Relaxed structures from a DFT study of these cases:
- tetrakis(dimethylamido)hafnium adsorbed on a full inhibitor layer of trimethoxy(propyl)silane (bound by Si(nPr)(OMe)3 + H* → SiC5H13O2* + CH4O; 2.5 per nm²) on amorphous HfO2 with 6.7 OH per nm²
- the reaction Hf(NMe2)4 → HfC8H24N4(H)* (in which the surface's O-H bond parts, with what it took from the surface in brackets; Hf(NMe2)4 = tetrakis(dimethylamido)hafnium) at a full inhibitor layer of trimethoxy(propyl)silane (bound by Si(nPr)(OMe)3 + H* → SiC5H13O2* + CH4O; 2.5 per nm²) on amorphous HfO2 with 6.7 OH per nm²
- the reaction O-H* + Hf(NMe2)4 → O-Hf(NMe2)3* + HNMe2 (Hf(NMe2)4 = tetrakis(dimethylamido)hafnium) at a full inhibitor layer of trimethoxy(propyl)silane (bound by Si(nPr)(OMe)3 + H* → SiC5H13O2* + CH4O; 2.5 per nm²) on amorphous HfO2 with 6.7 OH per nm²
- the reaction O-[C5H13O2Si]* + Hf(NMe2)4 → O-Hf(NMe2)3* + [C5H13O2Si]NMe2* (Hf(NMe2)4 = tetrakis(dimethylamido)hafnium) at a full inhibitor layer of trimethoxy(propyl)silane (bound by Si(nPr)(OMe)3 + H* → SiC5H13O2* + CH4O; 2.5 per nm²) on amorphous HfO2 with 6.7 OH per nm²
- tetrakis(dimethylamido)hafnium adsorbed on a full inhibitor layer of trimethoxy(propyl)silane (bound by Si(nPr)(OMe)3 + H* → SiC5H13O2* + CH4O; 2.5 per nm²), less one molecule per cell, on amorphous HfO2 with 6.7 OH per nm²
- the reaction Hf(NMe2)4 → HfC8H24N4(H)* (in which the surface's O-H bond parts, with what it took from the surface in brackets; Hf(NMe2)4 = tetrakis(dimethylamido)hafnium) at a full inhibitor layer of trimethoxy(propyl)silane (bound by Si(nPr)(OMe)3 + H* → SiC5H13O2* + CH4O; 2.5 per nm²), less one molecule per cell, on amorphous HfO2 with 6.7 OH per nm²
- the reaction O-H* + Hf(NMe2)4 → O-Hf(NMe2)3* + HNMe2 (Hf(NMe2)4 = tetrakis(dimethylamido)hafnium) at a full inhibitor layer of trimethoxy(propyl)silane (bound by Si(nPr)(OMe)3 + H* → SiC5H13O2* + CH4O; 2.5 per nm²), less one molecule per cell, on amorphous HfO2 with 6.7 OH per nm²
- the reaction O-[C5H13O2Si]* + Hf(NMe2)4 → O-Hf(NMe2)3* + [C5H13O2Si]NMe2* (Hf(NMe2)4 = tetrakis(dimethylamido)hafnium) at a full inhibitor layer of trimethoxy(propyl)silane (bound by Si(nPr)(OMe)3 + H* → SiC5H13O2* + CH4O; 2.5 per nm²), less one molecule per cell, on amorphous HfO2 with 6.7 OH per nm²

They can include metastable forms and reference structures, such as a clean host or a free molecule. Learned potentials proposed many of the starting structures, and made any amorphous part.

A slab (C23H74Hf29N4O69Si3), relaxed in r2SCAN+rVV10 with the first 49 atoms held:
202
Lattice="11.0452 0 0 -0.3012 10.8186 0 0 0 35" pbc="T T F"
H 3.936 6.808 6
O 4.147 7.473 6.655
H 0.503 1.544 7.021
H 2.618 3.776 7.005
O 1.034 0.885 7.479
O 1.971 3.436 7.627
H 6.892 8.544 7.691
O 1.544 9.102 7.87
O 9.528 8.735 8.066
Hf 3.057 7.979 8.209
H 4.377 10.627 8.22
O 2.018 6.307 8.3
O 4.565 9.685 8.311
O 6.901 8.257 8.61
Hf -0.088 9.996 8.559
O 10.165 4.413 8.75
Hf 2.333 1.742 8.914
O 4.261 1.958 8.916
Hf 1.026 4.792 8.981
H 6.879 6.044 8.958
O 9.872 0.572 9.287
O 6.962 5.309 9.578
O 7.571 2.533 9.751
Hf 8.725 8.243 9.782
O 1.72 0.124 9.932
Hf 5.617 9.168 10.042
O 1.548 3.061 10.13
Hf 8.717 4.309 10.109
O 3.958 7.954 10.117
Hf 5.618 2.347 10.356
O 9.403 6.454 10.389
O 10.53 9.066 10.431
O 5.564 0.263 10.567
Hf 8.797 1.012 10.78
O 7.66 9.826 10.836
O 0.983 5.385 10.872
O 5.046 4.194 10.951
O 6.887 7.56 10.973
O 9.74 2.813 11.216
Hf 6.206 5.764 11.69
O 1.466 8.172 11.661
Hf 0.733 10.249 11.7
Hf -0.152 6.857 11.828
Hf 0.517 3.438 11.92
O 7.726 4.499 11.956
O 4.279 2.079 12.061
O 6.846 1.814 12.203
Hf 3.387 7.977 12.179
O 5.192 9.052 12.168
O 9.956 0.164 12.269
O 0.98 1.474 12.339
O 4.171 6.112 12.333
O 10.291 5.027 12.581
O 2.811 10.176 12.557
Hf 5.163 0.309 12.651
Hf 4.003 4.005 12.729
Hf 7.385 8.689 12.747
O 9.41 8.102 12.763
O 2.086 3.809 13.19
O 6.786 6.864 13.48
O 6.68 10.451 13.497
Hf 7.465 3.125 13.639
O 5.732 4.209 13.605
O 0.46 9.915 13.724
O 0.386 6.862 13.888
Hf 10.798 1.073 13.995
O -0.071 3.159 14.245
O 3.014 8.106 14.231
O 8.862 1.733 14.256
O 4.404 0.281 14.542
Hf 10.202 5.154 14.561
Hf 10.161 8.6 14.718
Hf 2.272 10.095 14.715
O 8.276 4.677 14.811
H 5.745 4.964 14.808
O 7.977 8.786 14.824
O 3.169 5.128 15.012
Hf 7.923 0.133 15.136
O 1.573 1.227 15.1
O 6.569 1.86 15.142
Hf 1.859 3.351 15.209
Hf 1.921 6.801 15.368
Hf 7.389 6.754 15.447
O 9.65 10.532 15.41
O 3.847 2.824 15.498
O 9.451 6.86 15.573
O 5.809 5.426 15.723
O 0.729 5.065 15.82
O 0.963 8.573 15.838
Hf 4.982 1.305 16.217
O 6.259 7.99 16.621
O 3.07 10.42 16.662
O 6.284 10.633 16.687
Hf 4.233 4.7 16.76
H 6.176 9.637 16.797
H 10.307 3.229 16.944
O 3.107 6.564 17.061
H 5.569 7.558 17.138
H 0.069 1.65 17.166
O 2.37 3.714 17.444
O 5.315 3.003 17.488
H 9.812 5.273 17.517
H 0.122 9.996 17.597
C 10.533 2.436 17.664
O 7.84 5.913 17.717
H 3.316 7.232 17.729
H 9.581 2 17.983
H 5.994 3.136 18.168
C 9.206 5.888 18.176
H 9.619 6.898 18.178
O 5.242 5.628 18.33
Si 3.056 10.259 18.25
O 4.508 0.627 18.505
H 0.508 8.721 18.707
O 3.645 8.793 18.726
C 0.283 9.794 18.658
O 0.165 2.934 18.805
Si 1.547 3.835 18.833
Si 6.713 5.563 18.922
H 1.546 0.866 18.988
H 9.193 9.629 18.973
O 1.147 5.414 19.113
C 1.479 10.627 19.138
H 9.262 5.473 19.183
H 7.677 8.376 19.185
H 6.4 0.488 19.288
O 7.001 3.999 19.406
C 10.06 10.102 19.437
H 10.179 0.36 19.462
H 5.977 8.438 19.507
C 5.394 0.774 19.606
H 5.387 1.814 19.931
H 8.922 3.333 19.857
H 4.467 3.892 19.955
H 3.796 7.179 19.962
C 3.389 8.191 19.996
C 6.938 8.195 19.969
H 2.707 2.174 20.231
H 0.117 6.775 20.236
H 2.317 8.14 20.196
H 1.622 10.509 20.222
C 2.457 3.234 20.349
C 7.949 3.495 20.33
H 5.091 0.134 20.439
C 0.605 5.805 20.359
C 6.975 6.713 20.358
H 10.122 9.757 20.473
H 7.584 2.538 20.712
C 3.717 4.008 20.739
H 10.902 5.092 20.732
H 3.505 5.082 20.774
H 3.882 8.744 20.802
H 7.928 6.502 20.86
H 7.243 10.161 20.865
H 1.386 5.906 21.123
H 6.196 6.496 21.102
H 1.732 3.27 21.175
H 8.076 4.173 21.181
C 7.204 9.109 21.157
H 0.232 1.466 21.459
H 8.158 8.87 21.63
H 0.627 8.613 21.736
H 9.644 0.923 21.84
H 6.427 9.001 21.92
H 10.056 2.638 21.988
H 4.509 2.491 22.078
C 4.304 3.566 22.075
C 10.438 1.618 22.152
H 5.242 4.084 22.292
H 9.725 7.221 22.335
C 0.663 8.933 22.789
H 1.101 9.936 22.815
H 6.325 0.506 22.866
H 3.612 3.767 22.897
H 7.603 1.706 23.137
H 1.355 8.248 23.308
H 1.73 2.145 23.422
C 9.811 7.606 23.364
N 10.394 8.929 23.396
N 10.804 1.397 23.537
C 7.003 0.932 23.624
H 8.805 7.607 23.793
H 0.506 3.344 23.864
H 10.417 6.881 23.93
C 0.797 2.289 23.989
H 6.13 9.161 24.232
N 7.549 10.744 24.216
Hf 9.586 10.586 24.297
H 6.37 1.428 24.376
C 6.784 9.729 24.911
H 1.01 2.118 25.045
H 7.448 9.009 25.404
H 6.146 10.165 25.694
H 0.725 9.178 25.984
N 10.119 10.442 26.252
C 0.178 9.677 26.787
H 8.828 0.843 26.877
C 9.664 0.278 27.299
H 0.886 10.316 27.335
H -0.166 8.902 27.49
H 10.288 0.981 27.871
H 8.949 10.372 28.017

A slab (C23H74Hf29N4O69Si3), relaxed in r2SCAN+rVV10 with the first 49 atoms held:
202
Lattice="11.0452 0 0 -0.3012 10.8186 0 0 0 35" pbc="T T F"
H 3.936 6.808 6
O 4.147 7.473 6.655
H 0.503 1.544 7.021
H 2.618 3.776 7.005
O 1.034 0.885 7.479
O 1.971 3.436 7.627
H 6.892 8.544 7.691
O 1.544 9.102 7.87
O 9.528 8.735 8.066
Hf 3.057 7.979 8.209
H 4.377 10.627 8.22
O 2.018 6.307 8.3
O 4.565 9.685 8.311
O 6.901 8.257 8.61
Hf -0.088 9.996 8.559
O 10.165 4.413 8.75
Hf 2.333 1.742 8.914
O 4.261 1.958 8.916
Hf 1.026 4.792 8.981
H 6.879 6.044 8.958
O 9.872 0.572 9.287
O 6.962 5.309 9.578
O 7.571 2.533 9.751
Hf 8.725 8.243 9.782
O 1.72 0.124 9.932
Hf 5.617 9.168 10.042
O 1.548 3.061 10.13
Hf 8.717 4.309 10.109
O 3.958 7.954 10.117
Hf 5.618 2.347 10.356
O 9.403 6.454 10.389
O 10.53 9.066 10.431
O 5.564 0.263 10.567
Hf 8.797 1.012 10.78
O 7.66 9.826 10.836
O 0.983 5.385 10.872
O 5.046 4.194 10.951
O 6.887 7.56 10.973
O 9.74 2.813 11.216
Hf 6.206 5.764 11.69
O 1.466 8.172 11.661
Hf 0.733 10.249 11.7
Hf -0.152 6.857 11.828
Hf 0.517 3.438 11.92
O 7.726 4.499 11.956
O 4.279 2.079 12.061
O 6.846 1.814 12.203
Hf 3.387 7.977 12.179
O 5.192 9.052 12.168
O 9.954 0.162 12.269
O 0.98 1.472 12.335
O 4.175 6.114 12.336
Hf 5.159 0.307 12.649
O 10.293 5.031 12.589
O 2.808 10.179 12.554
Hf 4.013 4.001 12.749
Hf 7.391 8.696 12.741
O 9.41 8.103 12.765
O 2.088 3.827 13.177
O 6.792 6.863 13.472
O 6.686 10.454 13.491
Hf 7.473 3.127 13.631
O 5.749 4.225 13.615
O 0.459 9.909 13.726
O 0.381 6.871 13.892
Hf 10.796 1.071 13.99
O -0.066 3.156 14.238
O 3.014 8.114 14.228
O 8.865 1.737 14.254
O 4.412 0.258 14.541
Hf 10.204 5.153 14.573
Hf 10.165 8.596 14.726
Hf 2.27 10.101 14.721
O 8.275 4.68 14.81
O 7.985 8.786 14.828
H 5.795 4.907 14.851
O 3.193 5.139 14.996
Hf 7.923 0.138 15.131
O 1.579 1.224 15.081
O 6.576 1.867 15.15
Hf 1.868 3.342 15.194
Hf 1.929 6.798 15.346
O 3.87 2.821 15.422
Hf 7.371 6.758 15.415
O 9.651 10.535 15.412
O 9.443 6.851 15.587
O 0.746 5.067 15.808
O 5.864 5.366 15.776
O 0.964 8.567 15.859
Hf 4.981 1.301 16.209
O 6.07 8.022 16.395
H 6.092 9.608 16.669
O 3.042 10.477 16.668
O 6.261 10.609 16.653
Hf 4.225 4.686 16.757
H 5.331 7.593 16.84
H 0.183 2.003 16.884
H 10.039 3.335 17.094
O 3.087 6.548 17.059
O 2.374 3.672 17.368
O 5.236 2.963 17.518
C 10.555 2.507 17.591
H 3.295 7.224 17.723
H 9.291 7.734 17.738
H -0.083 10.368 17.701
H 9.807 1.766 17.885
O 7.744 6.393 17.897
H 5.978 3.152 18.12
H 0.554 6.855 18.073
H 7.722 8.453 18.196
H 10.462 5.518 18.285
C 8.393 7.602 18.339
Si 3.006 10.262 18.255
O 5.18 5.601 18.362
O 4.554 0.514 18.559
O 0.202 2.937 18.745
O 3.469 8.743 18.702
H 0.252 8.998 18.715
C 0.149 10.087 18.732
Si 1.613 3.788 18.805
C 0.191 6.108 18.787
Si 6.662 5.622 18.937
H 1.654 1.017 19.022
O 7.161 4.044 19.031
C 1.466 10.756 19.153
O 1.256 5.317 19.264
H 9.079 10.15 19.275
H 8.677 7.527 19.388
H 6.033 10.664 19.365
C 5.494 0.496 19.623
H 8.445 2.562 19.612
H 9.159 4.178 19.631
H 10.787 6.628 19.64
H 3.448 2.493 19.747
C 10.049 10.481 19.661
H 10.311 0.749 19.78
H 5.857 1.515 19.779
C 8.247 3.612 19.836
H 3.435 7.108 19.935
H 1.907 7.999 19.87
C 2.993 8.103 19.895
H 5.576 8.081 20.05
C 2.692 3.152 20.189
H 1.623 10.62 20.232
H 4.003 4.857 20.362
H 5.031 0.147 20.551
C 6.749 6.346 20.65
H 10.178 10.054 20.661
C 6.27 7.795 20.846
H 7.121 8.478 20.752
H 3.284 8.666 20.784
H 2.087 2.519 20.851
H 7.997 3.703 20.898
C 3.391 4.235 21.022
H 7.739 6.209 21.101
H 6.088 5.676 21.217
H 10.472 2.666 21.463
H 2.64 4.904 21.456
H 7.668 10.778 21.514
H 5.043 3.009 21.717
H 0.491 4.051 21.651
H 1.054 8.858 21.758
H 8.483 1.614 21.87
H 2.856 10.72 22.027
C 4.257 3.65 22.13
C 10.778 3.447 22.17
C 5.608 8.001 22.203
C 8.142 0.683 22.327
H 9.91 4.101 22.349
H 4.705 7.39 22.288
H 5.328 9.045 22.367
H 4.739 4.43 22.726
H 7.164 0.883 22.796
H 3.655 3.041 22.809
C 0.815 9.082 22.808
H 6.279 7.707 23.013
H -0.237 8.826 22.96
N 1.061 10.47 23.139
C 2.463 10.809 23.054
H 8.251 8.969 23.185
N 9.105 0.195 23.285
H 2.931 1.022 23.372
N 0.243 2.875 23.401
H 1.419 8.404 23.431
H 3.076 10.153 23.691
Hf 10.949 0.907 23.815
H 1.642 4.408 23.8
C 8.348 9.79 23.914
C 0.794 3.89 24.273
H 7.364 9.917 24.39
H 0.048 4.659 24.527
H 9.049 9.465 24.69
H 1.147 3.443 25.204
N 0.095 0.713 25.822
H 9.536 2.071 25.96
H 1.348 10.151 26.018
C 10.182 1.466 26.608
C 0.653 10.713 26.643
H 9.529 0.811 27.203
H 0.077 9.994 27.246
H 1.543 0.503 27.347
H 10.68 2.158 27.305

A slab (C23H74Hf29N4O69Si3), relaxed in r2SCAN+rVV10 with the first 49 atoms held:
202
Lattice="11.0452 0 0 -0.3012 10.8186 0 0 0 35" pbc="T T F"
H 3.936 6.808 6
O 4.147 7.473 6.655
H 0.503 1.544 7.021
H 2.618 3.776 7.005
O 1.034 0.885 7.479
O 1.971 3.436 7.627
H 6.892 8.544 7.691
O 1.544 9.102 7.87
O 9.528 8.735 8.066
Hf 3.057 7.979 8.209
H 4.377 10.627 8.22
O 2.018 6.307 8.3
O 4.565 9.685 8.311
O 6.901 8.257 8.61
Hf -0.088 9.996 8.559
O 10.165 4.413 8.75
Hf 2.333 1.742 8.914
O 4.261 1.958 8.916
Hf 1.026 4.792 8.981
H 6.879 6.044 8.958
O 9.872 0.572 9.287
O 6.962 5.309 9.578
O 7.571 2.533 9.751
Hf 8.725 8.243 9.782
O 1.72 0.124 9.932
Hf 5.617 9.168 10.042
O 1.548 3.061 10.13
Hf 8.717 4.309 10.109
O 3.958 7.954 10.117
Hf 5.618 2.347 10.356
O 9.403 6.454 10.389
O 10.53 9.066 10.431
O 5.564 0.263 10.567
Hf 8.797 1.012 10.78
O 7.66 9.826 10.836
O 0.983 5.385 10.872
O 5.046 4.194 10.951
O 6.887 7.56 10.973
O 9.74 2.813 11.216
Hf 6.206 5.764 11.69
O 1.466 8.172 11.661
Hf 0.733 10.249 11.7
Hf -0.152 6.857 11.828
Hf 0.517 3.438 11.92
O 7.726 4.499 11.956
O 4.279 2.079 12.061
O 6.846 1.814 12.203
Hf 3.387 7.977 12.179
O 5.192 9.052 12.168
O 9.955 0.163 12.269
O 0.98 1.474 12.34
O 4.173 6.112 12.336
O 10.29 5.027 12.58
O 2.81 10.175 12.557
Hf 5.163 0.309 12.652
Hf 4.004 4.005 12.729
Hf 7.384 8.689 12.747
O 9.409 8.104 12.762
O 2.086 3.806 13.192
O 6.785 6.862 13.481
O 6.68 10.451 13.497
Hf 7.463 3.123 13.641
O 5.731 4.206 13.608
O 0.458 9.915 13.723
O 0.386 6.863 13.887
Hf 10.796 1.074 13.996
O -0.072 3.159 14.244
O 3.015 8.106 14.229
O 8.861 1.732 14.258
O 4.402 0.28 14.541
Hf 10.201 5.153 14.56
Hf 10.16 8.599 14.718
Hf 2.27 10.093 14.715
O 8.278 4.671 14.817
H 5.744 4.961 14.81
O 7.975 8.784 14.825
O 3.17 5.127 15.011
Hf 7.921 0.132 15.137
O 1.57 1.227 15.101
O 6.565 1.857 15.142
Hf 1.858 3.35 15.209
Hf 1.922 6.801 15.367
Hf 7.388 6.754 15.448
O 9.649 10.53 15.409
O 3.844 2.821 15.502
O 9.45 6.859 15.571
O 5.811 5.424 15.726
O 0.73 5.066 15.816
O 0.964 8.573 15.838
Hf 4.979 1.301 16.218
O 6.256 7.991 16.62
O 3.069 10.417 16.66
O 6.281 10.632 16.689
Hf 4.232 4.697 16.761
H 6.174 9.634 16.797
H 10.398 3.255 16.907
O 3.108 6.565 17.06
H 5.564 7.557 17.134
H 0.001 1.616 17.203
O 2.368 3.723 17.445
O 5.31 2.997 17.491
H 9.796 5.232 17.542
H 0.099 10.008 17.585
C 10.523 2.467 17.657
O 7.838 5.923 17.719
H 3.313 7.235 17.727
H 9.523 2.138 17.954
H 9.638 6.892 18.129
H 5.994 3.132 18.166
C 9.206 5.891 18.175
Si 3.041 10.252 18.249
O 5.243 5.621 18.332
O 4.493 0.618 18.512
C 0.248 9.821 18.65
H 0.447 8.744 18.722
O 3.624 8.784 18.726
O 0.165 2.937 18.805
Si 1.55 3.836 18.837
Si 6.714 5.555 18.921
H 9.145 9.74 18.94
H 1.544 0.877 18.967
O 1.149 5.413 19.131
C 1.46 10.634 19.126
H 9.258 5.522 19.2
H 7.715 8.352 19.22
H 6.364 0.416 19.336
H 10.19 0.442 19.444
O 7.01 3.985 19.387
C 10.026 10.176 19.415
H 6.006 8.428 19.507
C 5.368 0.766 19.622
H 5.408 1.82 19.9
H 8.947 3.391 19.877
H 4.466 3.941 19.989
H 3.773 7.165 19.957
C 3.367 8.178 19.995
C 6.956 8.175 19.987
H 2.751 2.171 20.19
H 2.293 8.126 20.195
H 1.597 10.522 20.211
C 2.468 3.219 20.343
C 7.949 3.477 20.318
H 0.095 6.751 20.26
C 0.591 5.783 20.376
C 6.973 6.69 20.37
H 5.016 0.183 20.478
H 10.064 9.824 20.45
H 7.621 2.481 20.629
H 10.89 5.058 20.731
C 3.704 4.015 20.767
H 3.462 5.082 20.832
H 3.86 8.729 20.802
H 7.916 6.468 20.885
H 7.253 10.135 20.901
H 1.363 5.881 21.15
H 6.179 6.479 21.101
H 1.739 3.208 21.165
H 8.005 4.11 21.211
C 7.205 9.08 21.184
H 0.225 1.519 21.539
H 0.506 8.618 21.739
H 8.15 8.834 21.674
H 9.65 0.903 21.863
H 6.413 8.969 21.931
H 9.974 2.638 22.01
H 4.531 2.483 22.067
C 4.286 3.549 22.097
C 10.398 1.638 22.198
H 5.2 4.095 22.351
H 9.666 7.214 22.496
H 1.001 9.999 22.736
H 6.305 0.512 22.813
C 0.592 8.984 22.775
H 3.571 3.695 22.913
H 7.587 1.704 23.097
H 1.33 8.34 23.282
H 1.602 2.311 23.545
C 9.802 7.641 23.504
N 10.36 8.974 23.454
C 6.964 0.948 23.583
N 10.722 1.446 23.598
H 0.295 3.431 23.962
H 8.82 7.644 23.988
C 0.646 2.394 24.085
H 10.45 6.948 24.064
H 6.044 9.198 24.232
N 7.482 10.765 24.223
H 6.314 1.468 24.305
Hf 9.52 10.621 24.341
C 6.684 9.777 24.917
H 0.839 2.223 25.146
H 7.323 9.064 25.451
H 6.024 10.242 25.667
H 0.587 9.182 26.093
N 9.996 10.474 26.309
H 8.692 0.884 26.88
C 0.029 9.696 26.88
C 9.513 0.32 27.331
H 0.735 10.331 27.439
H 10.699 8.935 27.582
H 10.124 1.024 27.917
H 8.775 10.418 28.041

A slab (C23H74Hf29N4O69Si3), relaxed in r2SCAN+rVV10 with the first 49 atoms held:
202
Lattice="11.0452 0 0 -0.3012 10.8186 0 0 0 35" pbc="T T F"
H 3.936 6.808 6
O 4.147 7.473 6.655
H 0.503 1.544 7.021
H 2.618 3.776 7.005
O 1.034 0.885 7.479
O 1.971 3.436 7.627
H 6.892 8.544 7.691
O 1.544 9.102 7.869
O 9.528 8.735 8.066
Hf 3.057 7.979 8.209
H 4.377 10.627 8.22
O 2.018 6.307 8.3
O 4.565 9.685 8.311
O 6.901 8.257 8.61
Hf -0.088 9.996 8.559
O 10.165 4.413 8.75
Hf 2.333 1.742 8.914
O 4.261 1.958 8.916
Hf 1.026 4.792 8.981
H 6.879 6.044 8.958
O 9.872 0.572 9.287
O 6.962 5.309 9.578
O 7.571 2.533 9.751
Hf 8.725 8.243 9.782
O 1.72 0.124 9.932
Hf 5.617 9.168 10.042
O 1.548 3.061 10.13
Hf 8.717 4.309 10.109
O 3.958 7.954 10.117
Hf 5.618 2.347 10.356
O 9.403 6.454 10.389
O 10.53 9.066 10.431
O 5.564 0.263 10.567
Hf 8.797 1.012 10.78
O 7.66 9.826 10.836
O 0.983 5.385 10.872
O 5.046 4.194 10.951
O 6.887 7.56 10.973
O 9.74 2.813 11.216
Hf 6.206 5.764 11.69
O 1.466 8.172 11.661
Hf 0.733 10.249 11.7
Hf -0.152 6.857 11.828
Hf 0.517 3.438 11.92
O 7.726 4.499 11.956
O 4.279 2.079 12.061
O 6.846 1.814 12.203
Hf 3.387 7.977 12.179
O 5.192 9.052 12.168
O 9.946 0.16 12.275
O 0.967 1.469 12.323
O 4.177 6.113 12.34
O 10.297 5.03 12.576
O 2.823 10.181 12.566
Hf 5.113 0.302 12.69
Hf 4.014 4.023 12.68
O 9.407 8.103 12.747
Hf 7.368 8.697 12.749
O 2.122 3.76 13.191
O 6.785 6.823 13.429
O 6.659 10.46 13.51
Hf 7.427 3.082 13.663
O 5.662 4.11 13.68
O 0.473 9.917 13.732
O 0.392 6.847 13.895
Hf 10.774 1.058 13.991
O -0.069 3.148 14.203
O 2.978 8.098 14.222
O 8.834 1.721 14.289
O 4.363 0.36 14.589
Hf 10.203 5.143 14.552
O 8.263 4.681 14.724
Hf 10.146 8.59 14.696
O 7.979 8.769 14.808
Hf 2.288 10.161 14.768
H 5.744 4.755 15.013
O 1.595 1.234 15.051
O 3.187 5.061 15.095
Hf 7.875 0.11 15.168
Hf 1.89 3.358 15.162
O 6.549 1.878 15.27
Hf 7.323 6.679 15.376
Hf 1.913 6.825 15.398
O 9.631 10.514 15.398
O 9.41 6.831 15.521
O 0.771 4.999 15.792
O 5.905 5.21 15.904
O 0.948 8.56 15.854
O 5.83 7.957 15.96
H 4.953 7.584 16.135
O 3.709 2.862 16.218
H 5.897 9.419 16.377
Hf 5.026 1.264 16.489
H 10.898 2.822 16.639
O 6.128 10.405 16.574
O 3.037 10.53 16.811
H 7.496 3.242 16.878
O 3.418 6.824 16.854
Hf 4.161 4.829 16.975
H 8.704 4.521 17.129
H 8.045 8.45 17.231
H 1.474 2.554 17.43
H 8.197 1.067 17.57
C 0.393 2.707 17.589
C 8.219 3.656 17.575
H 3.436 7.515 17.564
H 9.946 5.959 17.739
O 7.552 6.502 17.712
H 0.289 9.402 17.74
H 8.989 2.934 17.813
H 10.397 7.663 17.78
H 0.039 1.772 18.024
H 8.871 10.431 17.981
C 7.682 7.882 18.088
O 5.652 1.969 18.228
O 2.648 4.475 18.248
O 0.868 6.377 18.231
C 10.532 6.703 18.269
Si 2.533 10.104 18.31
C 8.662 0.499 18.377
O 0.134 3.776 18.445
H 6.711 8.293 18.374
H 0.566 0.112 18.573
O 5.297 5.417 18.565
O 3.369 8.707 18.632
C 0.708 9.932 18.595
H 9.412 1.135 18.842
O 7.582 4.029 18.801
Si 1.253 4.905 18.889
Si 6.84 5.511 18.933
H 8.403 7.984 18.893
H 6.653 10.415 18.93
H 3.074 2.393 19.129
H 10.18 6.773 19.3
N 7.651 0.187 19.381
O 3.386 0.373 19.375
H 2.93 6.946 19.598
H 1.673 1.5 19.766
C 2.765 1.575 19.78
C 3.38 7.911 19.821
H 0.807 8.253 19.927
H 10.3 9.023 19.892
C 0.328 9.231 19.907
H 9.496 3.331 19.955
H 4.414 7.749 20.12
Hf 6.431 2.187 20.18
H 3.887 4.003 20.22
H 8.32 9.309 20.237
H 5.24 9.915 20.237
H 8.5 6.575 20.285
C 7.499 6.195 20.525
C 8.001 10.316 20.503
H 2.839 8.385 20.638
C 1.234 4.995 20.749
H 6.576 8.134 20.729
H 9.18 0.072 20.785
H 3.081 1.796 20.799
H 10.265 1.965 20.785
C 9.519 2.783 20.893
H 1.226 3.958 21.11
H 7.69 5.315 21.14
H 2.202 5.396 21.058
H 0.422 0.123 21.237
C 4.316 4.251 21.187
H 10.2 5.469 21.18
H 0.228 6.85 21.217
C 0.644 9.983 21.193
C 4.945 10.254 21.23
N 8.22 2.313 21.285
N 5.672 3.778 21.309
H 4.27 5.349 21.276
C 6.769 7.252 21.341
H 3.889 9.991 21.345
H 1.709 10.197 21.299
N 5.425 0.852 21.416
H 7.341 10.27 21.361
C 0.151 5.793 21.486
H 5.785 6.883 21.641
H 9.944 3.449 21.658
H 3.659 3.847 21.977
H 5.491 9.665 21.986
H 0.331 9.401 22.065
H 8.55 8.045 22.291
C 8.313 1.806 22.641
H 7.272 4.084 22.646
C 6.194 4.215 22.593
C 7.568 7.651 22.575
H 3.743 0.811 22.692
H 9.041 0.981 22.73
C 4.788 1.166 22.679
H 5.955 5.268 22.779
H 4.781 2.229 22.878
H 7.352 1.442 23.001
C 0.281 5.66 22.999
H 7.74 6.785 23.217
H 7.059 8.415 23.167
H 8.662 2.588 23.337
H 0.174 4.617 23.309
H 1.263 6.002 23.336
H 5.76 3.663 23.442
H 5.285 0.662 23.526
H 10.566 6.245 23.52
